Relaxed structures from a DFT study of Re at the Σ5 (001) twist grain boundary in bcc Mo

They can include metastable forms and reference structures, such as a clean host or a free molecule. Learned potentials proposed many of the starting structures, and made any amorphous part.

A periodic cell (Mo163Re), relaxed in r2SCAN with the first 32 atoms held:
164
Lattice="9.9636 0 0 0 9.9636 0 -1.9842 1.9842 26.1971" pbc="T T T"
Mo 8.542 0.077 0
Mo 5.398 1.915 0
Mo 3.56 5.059 0
Mo 0.416 6.897 0
Mo 2.547 2.244 0.391
Mo 6.412 4.729 0.389
Mo 7.529 7.226 0.391
Mo 1.431 9.711 0.389
Mo 3.637 0.346 1.726
Mo 0.344 1.646 1.73
Mo 8.619 5.328 1.726
Mo 5.326 6.629 1.73
Mo 7.367 2.426 1.924
Mo 4.48 3.487 1.946
Mo 1.596 4.55 1.923
Mo 2.384 7.408 1.924
Mo 9.462 8.469 1.946
Mo 6.578 9.532 1.923
Mo 4.986 2.981 24.251
Mo 1.066 5.079 24.274
Mo 3.925 5.868 24.273
Mo 0.004 7.963 24.251
Mo 6.049 10.062 24.274
Mo -1.057 10.85 24.273
Mo 1.845 2.138 24.471
Mo -1.837 3.827 24.467
Mo 6.827 7.12 24.471
Mo 3.145 8.81 24.467
Mo 6.228 4.914 25.808
Mo -1.239 6.03 25.807
Mo 1.246 9.896 25.808
Mo 3.743 11.012 25.807
Mo 8.488 0.495 3.419
Mo 5.456 1.497 3.413
Mo 2.484 2.454 3.407
Mo 9.464 3.486 3.41
Mo 6.479 4.521 3.396
Mo 3.506 5.477 3.42
Mo 0.475 6.479 3.413
Mo 7.466 7.435 3.4
Mo 4.482 8.468 3.41
Mo 1.498 9.504 3.397
Mo 0.494 1.505 4.948
Mo 8.468 5.47 4.947
Mo 5.475 6.487 4.945
Mo 3.487 0.488 4.951
Mo 7.468 2.49 4.986
Mo 4.484 3.486 5.005
Mo 1.497 4.483 4.996
Mo 2.486 7.472 4.986
Mo 9.466 8.468 5.003
Mo 6.479 9.464 4.995
Mo 5.474 1.495 6.55
Mo -0.495 3.486 6.547
Mo 6.476 4.488 6.538
Mo 0.493 6.479 6.546
Mo 4.486 8.464 6.545
Mo 1.491 9.471 6.542
Mo 2.489 2.491 6.565
Mo 3.489 5.473 6.562
Mo 7.471 7.473 6.551
Mo 8.468 10.456 6.558
Mo 0.497 1.496 8.1
Mo 7.476 2.489 8.111
Mo 8.464 5.48 8.104
Mo 5.477 6.472 8.096
Mo 2.495 7.47 8.111
Mo 3.476 10.464 8.109
Mo 4.486 3.472 8.161
Mo 1.491 4.491 8.158
Mo -0.497 8.46 8.159
Mo 6.47 9.472 8.157
Mo 5.472 1.494 9.671
Re 2.505 2.539 9.716
Mo -0.469 3.483 9.68
Mo 6.459 4.482 9.672
Mo 3.472 5.416 9.717
Mo 0.5 6.48 9.67
Mo 7.481 7.513 9.706
Mo 4.5 8.461 9.682
Mo 1.475 9.472 9.673
Mo 8.456 10.419 9.709
Mo 0.498 1.495 11.141
Mo 5.48 6.47 11.142
Mo 7.584 2.559 11.174
Mo 8.361 5.403 11.177
Mo 2.599 7.544 11.174
Mo 3.37 10.389 11.175
Mo 4.681 3.304 11.381
Mo 1.298 4.662 11.383
Mo -0.305 8.295 11.383
Mo 6.276 9.641 11.388
Mo 2.437 2.758 12.668
Mo 3.544 5.207 12.685
Mo 7.417 7.736 12.683
Mo 8.518 10.192 12.691
Mo -0.368 3.007 13.137
Mo 6.348 4.964 13.148
Mo 4.616 7.986 13.143
Mo 1.365 9.944 13.143
Mo 6.748 2.053 13.476
Mo -0.764 5.917 13.479
Mo 1.769 7.034 13.476
Mo 4.216 10.895 13.475
Mo 4.846 3.119 14.826
Mo 1.139 4.842 14.819
Mo -0.133 8.1 14.828
Mo 6.118 9.827 14.823
Mo 1.939 1.894 15.012
Mo 7.975 3.984 15.022
Mo 4.046 6.067 15.018
Mo 6.921 6.877 15.017
Mo 2.993 8.964 15.022
Mo -0.936 11.051 15.018
Mo 6.943 1.988 16.494
Mo -0.001 3.005 16.504
Mo 2.993 3.981 16.495
Mo 5.986 4.959 16.511
Mo -0.958 5.977 16.499
Mo 1.961 6.968 16.494
Mo 4.98 7.987 16.506
Mo 7.974 8.964 16.495
Mo 1.005 9.942 16.51
Mo 4.023 10.959 16.497
Mo 4.975 2.988 18.04
Mo 1.009 4.976 18.043
Mo -0.007 7.969 18.041
Mo 5.991 9.958 18.043
Mo 1.997 1.984 18.088
Mo 7.974 3.98 18.093
Mo 3.99 5.976 18.081
Mo 6.979 6.966 18.089
Mo 2.993 8.962 18.093
Mo -0.991 10.958 18.081
Mo 6.976 1.99 19.637
Mo 0.003 2.986 19.647
Mo 2.993 3.978 19.64
Mo -0.992 5.973 19.646
Mo 1.994 6.972 19.637
Mo 4.985 7.968 19.648
Mo 7.975 8.96 19.64
Mo 3.99 10.955 19.646
Mo 5.986 4.974 19.654
Mo 1.004 9.956 19.653
Mo 1.988 1.988 21.248
Mo 4.986 2.985 21.194
Mo 1.001 4.981 21.201
Mo 3.989 5.969 21.208
Mo 6.97 6.97 21.248
Mo 0.004 7.966 21.194
Mo 5.982 9.963 21.201
Mo -0.993 10.951 21.208
Mo 7.986 3.977 21.25
Mo 3.004 8.959 21.25
Mo 6.976 2.007 22.778
Mo 0.004 2.983 22.787
Mo 2.997 3.958 22.783
Mo 6.021 4.98 22.8
Mo -1.029 5.967 22.796
Mo 1.994 6.988 22.778
Mo 4.986 7.965 22.787
Mo 7.979 8.94 22.783
Mo 1.039 9.962 22.799
Mo 3.953 10.948 22.796

A periodic cell (Mo163Re), relaxed in r2SCAN with the first 32 atoms held:
164
Lattice="9.9636 0 0 0 9.9636 0 -1.9842 1.9842 26.1971" pbc="T T T"
Mo 8.542 0.077 0
Mo 5.398 1.915 0
Mo 3.56 5.059 0
Mo 0.416 6.897 0
Mo 2.547 2.244 0.391
Mo 6.412 4.729 0.389
Mo 7.529 7.226 0.391
Mo 1.431 9.711 0.389
Mo 3.637 0.346 1.726
Mo 0.344 1.646 1.73
Mo 8.619 5.328 1.726
Mo 5.326 6.629 1.73
Mo 7.367 2.426 1.924
Mo 4.48 3.487 1.946
Mo 1.596 4.55 1.923
Mo 2.384 7.408 1.924
Mo 9.462 8.469 1.946
Mo 6.578 9.532 1.923
Mo 4.986 2.981 24.251
Mo 1.066 5.079 24.274
Mo 3.925 5.868 24.273
Mo 0.004 7.963 24.251
Mo 6.049 10.062 24.274
Mo -1.057 10.85 24.273
Mo 1.845 2.138 24.471
Mo -1.837 3.827 24.467
Mo 6.827 7.12 24.471
Mo 3.145 8.81 24.467
Mo 6.228 4.914 25.808
Mo -1.239 6.03 25.807
Mo 1.246 9.896 25.808
Mo 3.743 11.012 25.807
Mo 8.487 0.495 3.419
Mo 5.456 1.497 3.413
Mo 2.483 2.453 3.401
Mo 9.463 3.487 3.411
Mo 6.479 4.522 3.397
Mo 3.506 5.477 3.419
Mo 0.475 6.479 3.414
Mo 7.465 7.435 3.402
Mo 4.481 8.468 3.411
Mo 1.497 9.503 3.398
Mo 3.487 0.488 4.948
Mo 0.493 1.505 4.946
Mo 8.468 5.471 4.947
Mo 5.475 6.487 4.947
Mo 7.468 2.49 4.986
Mo 4.484 3.487 5.002
Mo 1.497 4.483 4.995
Mo 2.486 7.473 4.989
Mo 9.465 8.468 5.004
Mo 6.479 9.464 4.996
Mo 9.466 3.487 6.548
Mo 6.471 4.487 6.542
Mo 4.485 8.468 6.547
Mo 1.489 9.469 6.543
Mo 5.474 1.494 6.55
Mo 2.488 2.492 6.551
Mo 3.488 5.476 6.559
Mo 0.494 6.477 6.551
Mo 7.471 7.473 6.554
Mo 8.47 10.458 6.561
Mo 0.494 1.496 8.097
Mo 7.475 2.491 8.112
Mo 8.461 5.481 8.106
Mo 5.478 6.476 8.101
Mo 2.493 7.472 8.119
Mo 3.478 10.464 8.107
Mo 4.484 3.477 8.157
Mo 1.491 4.494 8.157
Mo -0.497 8.459 8.162
Mo 6.473 9.475 8.161
Mo 5.474 1.498 9.677
Mo 2.495 2.532 9.701
Mo -0.48 3.485 9.683
Mo 6.455 4.483 9.675
Mo 3.481 5.444 9.71
Mo 0.5 6.476 9.679
Mo 7.481 7.515 9.712
Mo 4.505 8.467 9.677
Mo 1.473 9.467 9.68
Mo 8.456 10.418 9.71
Mo 0.494 1.502 11.143
Mo 7.571 2.552 11.172
Mo 8.358 5.412 11.177
Mo 5.48 6.479 11.157
Mo 2.627 7.568 11.196
Mo 3.371 10.378 11.181
Mo 4.651 3.318 11.378
Mo 1.326 4.662 11.385
Mo -0.301 8.293 11.391
Mo 6.259 9.637 11.403
Mo 2.426 2.747 12.691
Mo 3.559 5.227 12.69
Mo 7.41 7.727 12.695
Mo 8.507 10.196 12.683
Mo -0.405 3.038 13.115
Mo 6.408 4.894 13.087
Re 4.672 7.977 13.203
Mo 1.302 9.967 13.187
Mo 6.729 2.048 13.482
Mo -0.753 5.915 13.484
Mo 1.786 7.038 13.478
Mo 4.203 10.877 13.475
Mo 4.83 3.126 14.823
Mo 1.152 4.846 14.821
Mo -0.129 8.096 14.828
Mo 6.119 9.802 14.81
Mo 1.93 1.891 15.019
Mo 7.976 3.983 15.036
Mo 4.066 6.084 15.01
Mo 6.917 6.87 15.017
Mo 2.997 8.968 15.002
Mo -0.949 11.049 15.021
Mo 6.94 1.986 16.496
Mo -0.004 3.004 16.506
Mo 2.989 3.978 16.506
Mo 5.985 4.956 16.51
Mo -0.956 5.975 16.501
Mo 1.965 6.969 16.491
Mo 4.979 7.986 16.511
Mo 7.972 8.959 16.497
Mo 0.997 9.939 16.515
Mo 4.022 10.956 16.492
Mo 4.973 2.986 18.04
Mo 1.008 4.976 18.044
Mo -0.008 7.969 18.042
Mo 5.991 9.958 18.04
Mo 1.995 1.983 18.089
Mo 7.973 3.978 18.098
Mo 3.989 5.975 18.08
Mo 6.978 6.964 18.087
Mo 2.991 8.963 18.086
Mo -0.992 10.957 18.081
Mo 6.973 1.989 19.638
Mo 0.002 2.984 19.648
Mo 2.992 3.977 19.644
Mo -0.991 5.973 19.648
Mo 1.994 6.972 19.636
Mo 4.984 7.968 19.647
Mo 7.973 8.958 19.64
Mo 3.987 10.954 19.644
Mo 5.985 4.974 19.654
Mo 1.002 9.954 19.655
Mo 1.988 1.987 21.248
Mo 4.985 2.984 21.193
Mo 1 4.981 21.201
Mo 3.988 5.969 21.207
Mo 6.969 6.97 21.247
Mo 0.003 7.966 21.194
Mo 3.003 8.958 21.249
Mo 5.981 9.962 21.2
Mo -0.994 10.95 21.208
Mo 7.985 3.976 21.251
Mo 6.975 2.006 22.779
Mo 0.004 2.982 22.787
Mo 2.996 3.957 22.784
Mo 6.02 4.98 22.8
Mo -1.03 5.966 22.798
Mo 1.994 6.988 22.778
Mo 4.986 7.964 22.787
Mo 7.978 8.939 22.783
Mo 1.038 9.961 22.8
Mo 3.952 10.948 22.795

A slab (Mo163Re), relaxed in r2SCAN with the first 32 atoms held:
164
Lattice="9.9636 0 0 0 9.9636 0 0 0 38.3" pbc="T T F"
Mo 6.091 0.108 15.738
Mo 8.925 0.887 15.743
Mo 5.013 2.987 15.703
Mo 1.109 5.09 15.738
Mo 3.943 5.869 15.743
Mo 0.031 7.969 15.703
Mo 1.841 2.189 15.95
Mo 8.189 3.787 15.952
Mo 6.823 7.171 15.95
Mo 3.207 8.769 15.952
Mo 3.747 1.057 17.239
Mo 6.282 4.921 17.241
Mo 8.729 6.039 17.239
Mo 1.3 9.903 17.241
Mo 6.525 2.136 17.725
Mo 3.495 3.86 17.706
Mo 1.543 7.118 17.725
Mo 8.477 8.842 17.706
Mo 9.441 1.721 18.032
Mo 0.591 4.265 18.031
Mo 4.458 6.703 18.032
Mo 5.572 9.247 18.031
Mo 1.653 2.368 19.405
Mo 8.374 3.621 19.4
Mo 6.635 7.35 19.405
Mo 3.392 8.603 19.4
Mo 7.506 0.505 19.589
Mo 4.61 1.551 19.585
Mo 5.417 4.436 19.588
Mo 2.524 5.487 19.589
Mo 9.592 6.533 19.585
Mo 0.435 9.418 19.588
Mo 6.087 0.237 6.503
Mo 8.893 0.781 6.507
Mo 2.143 2.222 6.502
Mo 4.871 2.804 6.51
Mo 8.14 4.183 6.51
Mo 0.953 4.761 6.511
Mo 4.117 6.15 6.525
Mo 6.901 6.75 6.508
Mo 0.142 8.184 6.504
Mo 2.925 8.748 6.511
Mo 1.035 0.009 7.944
Mo 4.012 0.981 7.945
Mo 7.017 2.009 7.937
Mo 0.028 2.974 7.94
Re 3.037 4.018 7.945
Mo 6.002 4.967 7.949
Mo 9.006 5.987 7.944
Mo 2.021 6.955 7.944
Mo 5.021 7.98 7.935
Mo 7.994 8.95 7.933
Mo 6.011 0.005 9.534
Mo 9 0.989 9.536
Mo 2.027 1.996 9.546
Mo 5.012 2.987 9.534
Mo 1.03 4.983 9.539
Mo 4.022 5.979 9.548
Mo 0.034 7.972 9.534
Mo 8.006 3.986 9.551
Mo 7.006 6.973 9.551
Mo 3.023 8.963 9.55
Mo 1.035 -0.001 11.11
Mo 4.014 0.996 11.108
Mo 7.01 1.995 11.097
Mo 0.035 2.988 11.097
Mo 3.025 3.982 11.091
Mo 6.016 4.979 11.112
Mo 8.994 5.98 11.111
Mo 2.022 6.977 11.101
Mo 5.018 7.974 11.1
Mo 8.005 8.963 11.095
Mo 6.011 0.009 12.673
Mo 9.002 0.985 12.674
Mo 2.016 1.998 12.72
Mo 5.014 2.986 12.664
Mo 8.015 3.981 12.722
Mo 1.028 4.989 12.674
Mo 4.021 5.97 12.676
Mo 6.998 6.977 12.722
Mo 0.034 7.973 12.665
Mo 3.033 8.961 12.723
Mo 7.005 2.012 14.23
Mo 0.034 2.988 14.222
Mo 3.026 3.965 14.227
Mo 2.024 6.995 14.231
Mo 5.016 7.971 14.224
Mo 8.008 8.947 14.229
Mo 1.071 0.008 14.261
Mo 3.978 0.988 14.26
Mo 6.054 4.991 14.26
Mo 8.959 5.967 14.259
Mo 2.522 0.504 21.051
Mo 9.501 1.537 21.054
Mo 6.526 2.494 21.066
Mo 3.499 3.496 21.064
Mo 0.528 4.455 21.055
Mo 7.504 5.486 21.051
Mo 4.519 6.518 21.055
Mo 1.544 7.476 21.066
Mo 8.481 8.478 21.064
Mo 5.51 9.437 21.054
Mo 1.528 2.488 22.621
Mo 8.499 3.503 22.622
Mo 6.51 7.47 22.621
Mo 3.517 8.485 22.622
Mo 7.503 0.505 22.658
Mo 4.517 1.502 22.659
Mo 5.509 4.49 22.658
Mo 2.521 5.487 22.658
Mo 9.499 6.484 22.658
Mo 0.527 9.472 22.658
Mo 2.521 0.503 24.197
Mo 9.496 1.507 24.197
Mo 6.511 2.498 24.196
Mo 3.517 3.491 24.203
Mo 0.531 4.49 24.196
Mo 7.502 5.485 24.197
Mo 4.514 6.488 24.197
Mo 1.529 7.48 24.196
Mo 8.499 8.473 24.203
Mo 5.513 9.472 24.196
Mo 7.501 0.508 25.804
Mo 4.522 1.503 25.803
Mo 1.528 2.497 25.782
Mo 8.497 3.492 25.795
Mo 5.511 4.489 25.802
Mo 2.52 5.49 25.804
Mo 9.503 6.485 25.803
Mo 6.509 7.479 25.782
Mo 3.515 8.474 25.796
Mo 0.529 9.471 25.802
Mo 2.521 0.495 27.345
Mo 9.486 1.503 27.342
Mo 6.508 2.498 27.317
Mo 3.529 3.493 27.345
Mo 0.53 4.501 27.341
Mo 7.503 5.477 27.345
Mo 4.505 6.484 27.342
Mo 1.527 7.48 27.317
Mo 8.51 8.475 27.345
Mo 5.511 9.483 27.341
Mo 1.526 2.497 28.9
Mo 6.508 7.479 28.9
Mo 7.484 0.515 28.982
Mo 4.524 1.522 28.984
Mo 8.492 3.476 28.983
Mo 5.531 4.482 28.982
Mo 2.502 5.497 28.982
Mo 9.506 6.504 28.984
Mo 3.51 8.457 28.983
Mo 0.549 9.464 28.982
Mo 6.508 2.5 30.324
Mo 1.526 7.482 30.324
Mo 2.534 0.637 30.422
Mo 9.627 1.488 30.421
Mo 3.389 3.509 30.424
Mo 0.514 4.363 30.42
Mo 7.516 5.617 30.422
Mo 4.645 6.47 30.421
Mo 8.371 8.491 30.424
Mo 5.496 9.344 30.42
Mo 1.525 2.502 31.805
Mo 6.508 7.483 31.805

A slab (Mo163Re), relaxed in r2SCAN with the first 32 atoms held:
164
Lattice="9.9636 0 0 0 9.9636 0 0 0 38.3" pbc="T T F"
Mo 6.091 0.108 15.738
Mo 8.925 0.887 15.743
Mo 5.013 2.987 15.703
Mo 1.109 5.09 15.738
Mo 3.943 5.869 15.743
Mo 0.031 7.969 15.703
Mo 1.841 2.189 15.95
Mo 8.189 3.787 15.952
Mo 6.823 7.171 15.95
Mo 3.207 8.769 15.952
Mo 3.747 1.057 17.239
Mo 6.282 4.921 17.241
Mo 8.729 6.039 17.239
Mo 1.3 9.903 17.241
Mo 6.525 2.136 17.725
Mo 3.495 3.86 17.706
Mo 1.543 7.118 17.725
Mo 8.477 8.842 17.706
Mo 9.441 1.721 18.032
Mo 0.591 4.265 18.031
Mo 4.458 6.703 18.032
Mo 5.572 9.247 18.031
Mo 1.653 2.368 19.405
Mo 8.374 3.621 19.4
Mo 6.635 7.35 19.405
Mo 3.392 8.603 19.4
Mo 7.506 0.505 19.589
Mo 4.61 1.551 19.585
Mo 5.417 4.436 19.588
Mo 2.524 5.487 19.589
Mo 9.592 6.533 19.585
Mo 0.435 9.418 19.588
Mo 9.123 1.208 6.507
Mo 1.942 1.764 6.508
Mo 5.125 3.212 6.508
Mo 7.908 3.774 6.508
Mo 1.13 5.212 6.504
Mo 3.941 5.799 6.526
Mo 7.076 7.19 6.515
Mo 9.86 7.767 6.506
Mo 3.163 9.146 6.514
Mo 5.891 9.727 6.497
Mo 4.028 1.005 7.943
Mo 7.005 1.984 7.939
Mo 0.046 3.004 7.935
Mo 3.018 3.973 7.934
Mo 8.999 5.963 7.945
Mo 2.039 6.991 7.943
Re 5 7.938 7.946
Mo 8.01 8.98 7.941
Mo 1.023 9.95 7.942
Mo 6.019 5.002 7.951
Mo 6.01 0.001 9.534
Mo 9.004 0.995 9.537
Mo 2.028 1.99 9.548
Mo 5.018 2.991 9.534
Mo 1.034 4.986 9.539
Mo 4.018 5.97 9.547
Mo 0.031 7.968 9.535
Mo 8.007 3.982 9.551
Mo 7.008 6.978 9.551
Mo 3.025 8.967 9.55
Mo 4.016 0.996 11.108
Mo 7.006 1.995 11.099
Mo 0.036 2.989 11.097
Mo 3.023 3.978 11.098
Mo 6.018 4.981 11.113
Mo 9 5.976 11.112
Mo 2.026 6.977 11.098
Mo 5.016 7.97 11.091
Mo 8.006 8.965 11.097
Mo 1.032 9.962 11.111
Mo 6.01 0.007 12.673
Mo 9.004 0.988 12.675
Mo 2.016 1.995 12.72
Mo 5.017 2.99 12.666
Mo 8.016 3.978 12.723
Mo 1.029 4.992 12.675
Mo 4.021 5.967 12.675
Mo 6.998 6.98 12.721
Mo 0.032 7.968 12.666
Mo 3.033 8.964 12.72
Mo 7.006 2.012 14.23
Mo 0.034 2.989 14.223
Mo 3.026 3.966 14.23
Mo 2.024 6.994 14.23
Mo 5.016 7.971 14.22
Mo 8.008 8.947 14.23
Mo 1.072 0.01 14.26
Mo 3.978 0.985 14.258
Mo 6.053 4.989 14.262
Mo 8.96 5.97 14.261
Mo 2.523 0.504 21.051
Mo 9.501 1.536 21.055
Mo 6.527 2.494 21.066
Mo 3.5 3.496 21.064
Mo 0.528 4.455 21.054
Mo 7.505 5.486 21.051
Mo 4.519 6.518 21.054
Mo 1.545 7.476 21.066
Mo 8.482 8.478 21.064
Mo 5.511 9.437 21.055
Mo 1.529 2.488 22.621
Mo 8.5 3.503 22.622
Mo 6.51 7.47 22.621
Mo 3.518 8.485 22.622
Mo 7.504 0.505 22.658
Mo 4.518 1.502 22.658
Mo 5.51 4.49 22.658
Mo 2.522 5.487 22.658
Mo 9.5 6.484 22.659
Mo 0.528 9.472 22.658
Mo 2.522 0.503 24.197
Mo 9.497 1.506 24.197
Mo 6.512 2.498 24.196
Mo 3.518 3.491 24.203
Mo 0.532 4.49 24.196
Mo 7.503 5.485 24.197
Mo 4.515 6.488 24.197
Mo 1.53 7.48 24.196
Mo 8.5 8.473 24.203
Mo 5.513 9.472 24.197
Mo 7.502 0.508 25.804
Mo 4.523 1.503 25.803
Mo 1.529 2.497 25.782
Mo 8.498 3.492 25.796
Mo 5.512 4.489 25.803
Mo 2.521 5.49 25.804
Mo 9.505 6.485 25.803
Mo 6.511 7.479 25.782
Mo 3.516 8.474 25.796
Mo 0.53 9.471 25.803
Mo 2.522 0.495 27.345
Mo 9.488 1.502 27.342
Mo 6.51 2.498 27.317
Mo 3.53 3.493 27.345
Mo 0.531 4.501 27.341
Mo 7.504 5.477 27.345
Mo 4.506 6.484 27.342
Mo 1.528 7.48 27.317
Mo 8.512 8.475 27.345
Mo 5.513 9.483 27.341
Mo 1.527 2.497 28.9
Mo 6.509 7.479 28.9
Mo 7.485 0.515 28.982
Mo 4.526 1.522 28.984
Mo 8.493 3.476 28.983
Mo 5.532 4.482 28.982
Mo 2.503 5.496 28.982
Mo 9.508 6.504 28.984
Mo 3.512 8.457 28.983
Mo 0.55 9.464 28.982
Mo 6.51 2.501 30.324
Mo 1.528 7.482 30.324
Mo 2.536 0.635 30.422
Mo 9.628 1.489 30.421
Mo 3.39 3.51 30.424
Mo 0.516 4.362 30.42
Mo 7.518 5.617 30.422
Mo 4.646 6.471 30.421
Mo 8.372 8.492 30.424
Mo 5.497 9.344 30.42
Mo 1.527 2.501 31.806
Mo 6.509 7.482 31.806

A slab (Mo163Re), relaxed in r2SCAN with the first 32 atoms held:
164
Lattice="9.9636 0 0 0 9.9636 0 0 0 38.3" pbc="T T F"
Mo 6.091 0.108 15.738
Mo 8.925 0.887 15.743
Mo 5.013 2.987 15.703
Mo 1.109 5.09 15.738
Mo 3.943 5.869 15.743
Mo 0.031 7.969 15.703
Mo 1.841 2.189 15.95
Mo 8.189 3.787 15.952
Mo 6.823 7.171 15.95
Mo 3.207 8.769 15.952
Mo 3.747 1.057 17.239
Mo 6.282 4.921 17.241
Mo 8.729 6.039 17.239
Mo 1.3 9.903 17.241
Mo 6.525 2.136 17.725
Mo 3.495 3.86 17.706
Mo 1.543 7.118 17.725
Mo 8.477 8.842 17.706
Mo 9.441 1.721 18.032
Mo 0.591 4.265 18.031
Mo 4.458 6.703 18.032
Mo 5.572 9.247 18.031
Mo 1.653 2.368 19.405
Mo 8.374 3.621 19.4
Mo 6.635 7.35 19.405
Mo 3.392 8.603 19.4
Mo 7.506 0.505 19.589
Mo 4.61 1.551 19.585
Mo 5.417 4.436 19.588
Mo 2.524 5.487 19.589
Mo 9.592 6.533 19.585
Mo 0.435 9.418 19.588
Mo 8.78 1.109 6.5
Mo 2.246 1.885 6.504
Mo 4.793 3.099 6.502
Mo 8.227 3.881 6.504
Mo 0.807 5.091 6.501
Mo 4.243 5.867 6.501
Mo 6.787 7.078 6.504
Mo 0.256 7.859 6.502
Mo 2.804 9.075 6.504
Mo 6.233 9.849 6.501
Mo 1.017 0.008 7.944
Mo 4.032 0.987 7.944
Mo 6.994 1.999 7.941
Mo 0.048 2.98 7.94
Mo 3.009 3.99 7.943
Mo 6.025 4.974 7.946
Mo 8.988 5.984 7.946
Mo 2.041 6.968 7.943
Mo 5.002 7.979 7.94
Mo 8.02 8.959 7.941
Mo 6.014 0.001 9.538
Mo 8.999 0.994 9.538
Mo 5.012 2.988 9.534
Mo 8.007 3.983 9.549
Mo 1.026 4.986 9.538
Mo 4.024 5.973 9.538
Mo 7.006 6.976 9.549
Mo 0.038 7.971 9.534
Mo 3.021 8.967 9.55
Mo 2.029 1.992 9.55
Mo 4.015 0.996 11.111
Mo 7.005 1.994 11.098
Mo 0.035 2.988 11.098
Mo 3.024 3.982 11.099
Mo 6.018 4.98 11.109
Mo 8.996 5.979 11.109
Mo 2.025 6.977 11.099
Mo 5.015 7.97 11.098
Mo 8.008 8.964 11.098
Mo 1.034 9.962 11.11
Mo 6.013 0.007 12.674
Mo 9 0.988 12.675
Mo 2.018 1.996 12.721
Mo 5.014 2.99 12.665
Mo 8.016 3.981 12.721
Mo 1.026 4.992 12.673
Mo 4.023 5.967 12.674
Mo 6.997 6.978 12.721
Mo 0.035 7.969 12.665
Mo 3.032 8.962 12.721
Mo 7.006 2.013 14.229
Mo 0.034 2.987 14.222
Mo 3.026 3.965 14.229
Mo 2.024 6.994 14.23
Mo 5.016 7.972 14.222
Mo 8.007 8.947 14.229
Mo 1.073 0.006 14.261
Mo 3.977 0.988 14.26
Mo 6.051 4.99 14.26
Mo 8.961 5.968 14.259
Mo 2.522 0.504 21.051
Mo 9.501 1.537 21.054
Mo 6.527 2.494 21.066
Mo 3.5 3.496 21.063
Mo 0.528 4.455 21.054
Mo 7.504 5.486 21.05
Mo 4.519 6.519 21.053
Mo 1.544 7.476 21.065
Mo 8.481 8.478 21.063
Mo 5.51 9.437 21.054
Mo 1.528 2.489 22.621
Mo 8.499 3.503 22.625
Mo 6.51 7.47 22.62
Mo 3.518 8.485 22.622
Mo 7.503 0.506 22.658
Mo 4.518 1.503 22.658
Mo 5.509 4.491 22.658
Mo 2.521 5.487 22.658
Mo 9.499 6.484 22.658
Mo 0.527 9.473 22.657
Mo 2.521 0.503 24.196
Mo 9.496 1.507 24.197
Mo 6.511 2.499 24.196
Mo 3.518 3.492 24.201
Mo 0.531 4.49 24.196
Mo 7.503 5.485 24.197
Mo 4.515 6.489 24.195
Mo 1.53 7.481 24.194
Mo 8.499 8.474 24.201
Mo 5.512 9.472 24.195
Mo 7.501 0.509 25.804
Mo 4.52 1.503 25.802
Mo 1.527 2.498 25.783
Mo 8.497 3.492 25.805
Mo 5.511 4.49 25.803
Mo 2.522 5.491 25.803
Mo 9.504 6.485 25.802
Mo 6.509 7.482 25.78
Mo 3.515 8.475 25.796
Mo 0.529 9.47 25.8
Mo 2.52 0.496 27.344
Mo 9.485 1.504 27.339
Mo 6.505 2.498 27.313
Mo 3.53 3.494 27.344
Mo 0.532 4.503 27.337
Mo 7.505 5.476 27.342
Mo 4.506 6.486 27.341
Mo 1.528 7.48 27.316
Mo 8.511 8.475 27.343
Mo 5.51 9.487 27.341
Mo 1.523 2.5 28.897
Mo 6.509 7.481 28.896
Mo 7.485 0.52 28.981
Mo 4.519 1.524 28.988
Re 8.491 3.477 28.985
Mo 5.539 4.481 28.98
Mo 2.504 5.498 28.982
Mo 9.507 6.498 28.979
Mo 3.51 8.459 28.985
Mo 0.545 9.462 28.981
Mo 6.545 2.517 30.321
Mo 1.523 7.478 30.322
Mo 2.526 0.637 30.419
Mo 9.612 1.501 30.413
Mo 3.381 3.513 30.419
Mo 0.494 4.357 30.411
Mo 7.523 5.612 30.41
Mo 4.65 6.471 30.419
Mo 8.371 8.49 30.42
Mo 5.5 9.351 30.417
Mo 1.514 2.501 31.806
Mo 6.507 7.49 31.806
